Relaxed surfaces of YCoC (P42/mmc)

Miller indices refer to the conventional cell with roughly a = 3.6 Å, c = 6.9 Å. A slab's termination, or an adsorbate's site, needn't be the most stable one. Unless it was free, the lattice is the bulk crystal's, which may come from another functional.

A (112) slab (24 C, 24 Co and 24 Y atoms), relaxed in r2SCAN:
72
Lattice="10.0458 0 0 4.785 8.833 0 0 0 27.688" pbc="T T F"
Co 5.382 6.495 8.134
Co 10.754 6.28 8.181
Y 11.149 3.637 8.736
C 12.439 5.89 8.662
C 5.896 8.136 8.654
Y 13.408 8.196 8.676
Y 8.448 8.327 8.691
Y 6.3 3.542 8.765
C 5.003 1.476 8.869
C 8.729 3.771 8.921
Co 8.836 5.457 9.403
Co 3.909 5.299 9.466
Co 1.196 0.756 9.721
Co 6.319 0.745 9.78
C 8.734 6.806 10.617
C 1.291 2.273 10.725
C 5.047 4.504 10.678
C 7.675 0.044 10.782
Y 3.806 2.292 10.763
Y 8.809 2.286 10.794
Y 6.23 6.729 10.771
Y 11.252 6.689 10.814
Co 11.355 3.737 11.809
Co 6.265 3.804 11.829
Co 8.709 8.17 11.809
Co 13.79 8.219 11.801
Y 1.438 0.862 12.829
C 3.945 0.858 12.817
Y 6.451 0.859 12.822
C 7.606 3.097 12.821
C 11.347 5.233 12.825
Y 3.827 5.273 12.803
Y 8.83 5.271 12.765
C 5.04 7.469 12.825
Co 3.972 2.373 13.831
Co 6.373 6.744 13.836
Co 8.933 2.366 13.862
Co 11.334 6.737 13.865
C 10.266 1.641 14.872
Y 6.476 3.84 14.932
Y 11.479 3.838 14.894
C 3.959 3.878 14.872
C 7.7 6.014 14.876
Y 13.868 8.248 14.868
Y 8.855 8.252 14.875
C 11.361 8.253 14.88
Co 1.516 0.892 15.897
Co 6.597 0.941 15.889
Co 9.041 5.307 15.868
Co 3.951 5.373 15.889
C 2.846 0.234 16.915
Y 4.054 2.422 16.883
Y 9.076 2.382 16.927
Y 6.497 6.824 16.903
Y 11.5 6.818 16.934
C 10.259 4.606 17.02
C 3.969 6.837 16.973
C 6.572 2.304 17.081
Co 8.987 8.366 17.916
Co 14.11 8.354 17.976
Co 11.398 3.811 18.231
Co 6.47 3.654 18.294
C 6.577 5.34 18.776
C 10.304 7.634 18.828
Y 9.006 5.568 18.932
Y 6.858 0.783 19.006
Y 1.898 0.914 19.021
C 9.412 0.975 19.042
C 2.867 3.22 19.035
Y 4.157 5.473 18.961
Co 4.553 2.831 19.516
Co 9.924 2.616 19.565
